Relaxed structures from a DFT study of CH2CN adsorbed on Al/Co-terminated CoAl(110)

They can include metastable forms and reference structures, such as a clean host or a free molecule. Learned potentials proposed many of the starting structures, and made any amorphous part.

A slab (Al32C2Co32H2N), relaxed in rev-vdW-DF2 with the first 32 atoms held:
69
Lattice="9.8332 0 0 -3.2777 9.2708 0 0 0 22.5" pbc="T T F"
Al 0 0 6
Co 2.458 0 6
Al 4.917 0 6
Co 7.375 0 6
Co -0.819 2.318 6
Al 1.639 2.318 6
Co 4.097 2.318 6
Al 6.555 2.318 6
Al -1.639 4.635 6
Co 0.819 4.635 6
Al 3.278 4.635 6
Co 5.736 4.635 6
Co -2.458 6.953 6
Al 0 6.953 6
Co 2.458 6.953 6
Al 4.917 6.953 6
Co 0.819 1.159 8.007
Al 3.278 1.159 8.007
Co 5.736 1.159 8.007
Al 8.194 1.159 8.007
Al 0 3.477 8.007
Co 2.458 3.477 8.007
Al 4.917 3.477 8.007
Co 7.375 3.477 8.007
Co -0.819 5.794 8.007
Al 1.639 5.794 8.007
Co 4.097 5.794 8.007
Al 6.555 5.794 8.007
Al -1.639 8.112 8.007
Co 0.819 8.112 8.007
Al 3.278 8.112 8.007
Co 5.736 8.112 8.007
Al 0.001 0.003 10.032
Co 2.458 0.007 10.014
Co -0.793 2.321 10.035
Al 1.648 2.323 9.986
Co 4.092 2.32 10.017
Al 6.558 2.314 9.997
Co 0.806 4.623 10.025
Al 3.276 4.64 10.01
Co 5.729 4.635 9.999
Al 8.181 4.641 10.022
Co 2.464 6.946 9.993
Al 0 6.951 9.991
Al 4.916 6.951 10.016
Co 7.367 6.96 9.996
Al 1.647 9.265 10.019
Co 4.105 9.267 9.997
Co 5.772 1.165 11.933
Co 7.326 3.447 11.928
Co -0.808 5.847 11.925
Co 4.098 5.783 11.942
Co 0.82 8.059 11.921
Co 5.729 8.096 11.948
Co 0.914 1.218 11.999
Co 2.476 3.401 11.96
Al 8.211 1.157 12.114
Al 1.644 5.773 12.119
Al 6.57 5.779 12.129
Al -1.638 8.124 12.115
Al 3.268 8.106 12.128
Al 3.385 1.058 12.206
Al 4.905 3.46 12.153
Al -0.153 3.585 12.243
N 1.2 2.766 13.262
C 1.615 1.586 13.745
C 2.223 1.138 14.865
H 2.475 0.085 14.979
H 2.447 1.82 15.689

A slab (Al32C2Co32H2N), relaxed in rev-vdW-DF2 with the first 32 atoms held:
69
Lattice="9.8332 0 0 -3.2777 9.2708 0 0 0 22.5" pbc="T T F"
Al 0 0 6
Co 2.458 0 6
Al 4.917 0 6
Co 7.375 0 6
Co -0.819 2.318 6
Al 1.639 2.318 6
Co 4.097 2.318 6
Al 6.555 2.318 6
Al -1.639 4.635 6
Co 0.819 4.635 6
Al 3.278 4.635 6
Co 5.736 4.635 6
Co -2.458 6.953 6
Al 0 6.953 6
Co 2.458 6.953 6
Al 4.917 6.953 6
Co 0.819 1.159 8.007
Al 3.278 1.159 8.007
Co 5.736 1.159 8.007
Al 8.194 1.159 8.007
Al 0 3.477 8.007
Co 2.458 3.477 8.007
Al 4.917 3.477 8.007
Co 7.375 3.477 8.007
Co -0.819 5.794 8.007
Al 1.639 5.794 8.007
Co 4.097 5.794 8.007
Al 6.555 5.794 8.007
Al -1.639 8.112 8.007
Co 0.819 8.112 8.007
Al 3.278 8.112 8.007
Co 5.736 8.112 8.007
Al 0.01 0.005 9.986
Co 2.453 0.001 10.018
Co 7.401 0.003 10.035
Al 1.637 2.322 10.009
Co 4.09 2.317 9.999
Al 6.542 2.323 10.022
Co 9 2.305 10.025
Al -1.639 4.633 9.991
Co 0.826 4.628 9.992
Al 3.278 4.633 10.016
Co 5.728 4.642 9.996
Al 0.008 6.947 10.019
Co 2.466 6.949 9.997
Co -2.458 6.96 10.015
Al 4.917 6.956 10.032
Al 1.641 9.268 9.997
Co 5.689 1.13 11.928
Co 2.459 3.465 11.942
Co 7.386 3.528 11.925
Co -0.819 5.742 11.92
Co 4.091 5.778 11.947
Co 0.856 8.118 11.932
Co 0.837 1.084 11.959
Co 5.828 8.171 11.998
Al 0.005 3.455 12.119
Al 4.931 3.461 12.129
Al 1.629 5.788 12.127
Al 6.557 5.806 12.113
Al 3.294 8.111 12.114
Al 3.267 1.142 12.152
Al 8.044 1.265 12.244
Al -1.529 8.01 12.21
N 9.398 0.445 13.264
C 6.543 8.535 13.737
C -2.649 8.086 14.839
H -2.399 7.033 14.949
H -2.403 8.771 15.654

A slab (Al32C2Co32H2N), relaxed in rev-vdW-DF2 with the first 32 atoms held:
69
Lattice="9.8332 0 0 -3.2777 9.2708 0 0 0 22.5" pbc="T T F"
Al 0 0 6
Co 2.458 0 6
Al 4.917 0 6
Co 7.375 0 6
Co -0.819 2.318 6
Al 1.639 2.318 6
Co 4.097 2.318 6
Al 6.555 2.318 6
Al -1.639 4.635 6
Co 0.819 4.635 6
Al 3.278 4.635 6
Co 5.736 4.635 6
Co -2.458 6.953 6
Al 0 6.953 6
Co 2.458 6.953 6
Al 4.917 6.953 6
Co 0.819 1.159 8.007
Al 3.278 1.159 8.007
Co 5.736 1.159 8.007
Al 8.194 1.159 8.007
Al 0 3.477 8.007
Co 2.458 3.477 8.007
Al 4.917 3.477 8.007
Co 7.375 3.477 8.007
Co -0.819 5.794 8.007
Al 1.639 5.794 8.007
Co 4.097 5.794 8.007
Al 6.555 5.794 8.007
Al -1.639 8.112 8.007
Co 0.819 8.112 8.007
Al 3.278 8.112 8.007
Co 5.736 8.112 8.007
Co 2.45 0.004 10.011
Co -0.795 2.318 10.016
Al 1.638 2.312 10.014
Co 4.096 2.316 10.012
Al 6.561 2.306 9.993
Co 0.835 4.632 10.023
Al 3.287 4.635 10.011
Co 5.734 4.631 9.994
Al 8.183 4.648 10.005
Co 2.462 6.933 10.009
Al 0.004 6.951 9.987
Al 4.916 6.95 10.011
Co 7.365 6.966 9.992
Al 1.656 9.248 10.024
Co 4.114 9.265 10.005
Al 0.005 0.007 10.052
Co 5.811 1.149 11.936
Co 7.339 3.441 11.914
Co 4.103 5.785 11.93
Co -0.841 5.876 11.9
Co 0.821 8.008 11.942
Co 2.56 3.333 11.983
Co 5.722 8.077 11.951
Al 3.418 1.055 12.077
Co 0.897 1.221 12.1
Al 8.241 1.154 12.132
Al 4.953 3.453 12.14
Al -0.143 3.565 12.063
Al 6.561 5.77 12.136
Al -1.647 8.14 12.133
Al 3.264 8.087 12.153
Al 1.626 5.671 12.268
N 1.297 3.967 13.397
C 1.591 2.67 13.481
C 1.175 1.527 14.187
H 1.915 0.798 14.521
H 0.317 1.637 14.86

A slab (Al32C2Co32H2N), relaxed in rev-vdW-DF2 with the first 32 atoms held:
69
Lattice="9.8332 0 0 -3.2777 9.2708 0 0 0 22.5" pbc="T T F"
Al 0 0 6
Co 2.458 0 6
Al 4.917 0 6
Co 7.375 0 6
Co -0.819 2.318 6
Al 1.639 2.318 6
Co 4.097 2.318 6
Al 6.555 2.318 6
Al -1.639 4.635 6
Co 0.819 4.635 6
Al 3.278 4.635 6
Co 5.736 4.635 6
Co -2.458 6.953 6
Al 0 6.953 6
Co 2.458 6.953 6
Al 4.917 6.953 6
Co 0.819 1.159 8.007
Al 3.278 1.159 8.007
Co 5.736 1.159 8.007
Al 8.194 1.159 8.007
Al 0 3.477 8.007
Co 2.458 3.477 8.007
Al 4.917 3.477 8.007
Co 7.375 3.477 8.007
Co -0.819 5.794 8.007
Al 1.639 5.794 8.007
Co 4.097 5.794 8.007
Al 6.555 5.794 8.007
Al -1.639 8.112 8.007
Co 0.819 8.112 8.007
Al 3.278 8.112 8.007
Co 5.736 8.112 8.007
Al 0.007 0.005 10.012
Co 7.398 0.003 10.048
Al 1.639 2.319 10.033
Co 4.081 2.322 9.989
Al 6.537 2.33 10.015
Al -1.637 4.634 9.986
Co 0.826 4.628 9.994
Al 3.277 4.637 10.01
Co 5.726 4.645 9.994
Al 0.017 6.938 10.004
Co 2.473 6.949 9.991
Al 4.923 6.961 10.044
Co 7.36 6.958 10.013
Co -0.828 9.268 10.007
Al 1.64 9.265 9.976
Co -0.803 2.293 10.057
Co 5.634 1.127 11.905
Co 2.454 3.517 11.948
Co 7.363 3.565 11.916
Co -0.824 5.749 11.917
Co 0.844 8.14 11.908
Co 4.072 5.775 11.951
Al -1.529 8 12.048
Co 0.801 1.181 12.091
Al 3.244 1.163 12.092
Al -0.016 3.504 12.133
Al 4.919 3.464 12.137
Al 1.616 5.822 12.138
Al 6.544 5.797 12.127
Al 3.273 8.108 12.104
Co 5.889 8.168 12.059
Al 7.956 1.317 12.177
N 8.938 0.266 13.363
C -2.929 9.142 13.506
C 1.388 0.651 14.096
H 2.343 0.171 14.334
H 1.087 1.438 14.794

A slab (Al32C2Co32H2N), relaxed in rev-vdW-DF2 with the first 32 atoms held:
69
Lattice="9.8332 0 0 -3.2777 9.2708 0 0 0 22.5" pbc="T T F"
Al 0 0 6
Co 2.458 0 6
Al 4.917 0 6
Co 7.375 0 6
Co -0.819 2.318 6
Al 1.639 2.318 6
Co 4.097 2.318 6
Al 6.555 2.318 6
Al -1.639 4.635 6
Co 0.819 4.635 6
Al 3.278 4.635 6
Co 5.736 4.635 6
Co -2.458 6.953 6
Al 0 6.953 6
Co 2.458 6.953 6
Al 4.917 6.953 6
Co 0.819 1.159 8.007
Al 3.278 1.159 8.007
Co 5.736 1.159 8.007
Al 8.194 1.159 8.007
Al 0 3.477 8.007
Co 2.458 3.477 8.007
Al 4.917 3.477 8.007
Co 7.375 3.477 8.007
Co -0.819 5.794 8.007
Al 1.639 5.794 8.007
Co 4.097 5.794 8.007
Al 6.555 5.794 8.007
Al -1.639 8.112 8.007
Co 0.819 8.112 8.007
Al 3.278 8.112 8.007
Co 5.736 8.112 8.007
Al 4.92 0.012 10.008
Co 7.374 0 9.998
Al 1.643 2.311 10.032
Co 4.071 2.336 10.031
Al 6.545 2.31 10.008
Co 9.008 2.301 9.98
Al -1.636 4.632 10.037
Co 0.815 4.639 10.009
Al 3.285 4.634 10.032
Co 5.743 4.633 9.999
Co -2.432 6.934 10.018
Al 0.004 6.952 10.037
Co 2.472 6.964 9.98
Al 4.93 6.958 10.001
Co -0.815 9.265 9.999
Al 6.555 9.257 10.001
Co 0.805 1.091 11.925
Co 5.729 1.164 11.945
Co 7.348 3.427 11.927
Co 4.157 5.83 11.925
Co 5.757 8.097 11.93
Co 0.858 8.153 11.927
Al -0.041 3.364 12.009
Co 2.427 3.498 12.049
Al 1.731 5.87 12.009
Al 3.273 1.153 12.135
Al 4.921 3.483 12.136
Co -0.779 5.765 12.104
Al 6.574 5.789 12.128
Al -1.628 8.096 12.128
Al 8.183 1.123 12.165
Al 3.308 8.135 12.165
N 1.365 4.25 13.439
C 0.297 5.005 13.469
C -0.708 5.716 14.176
H -1.49 5.139 14.679
H -0.424 6.645 14.678
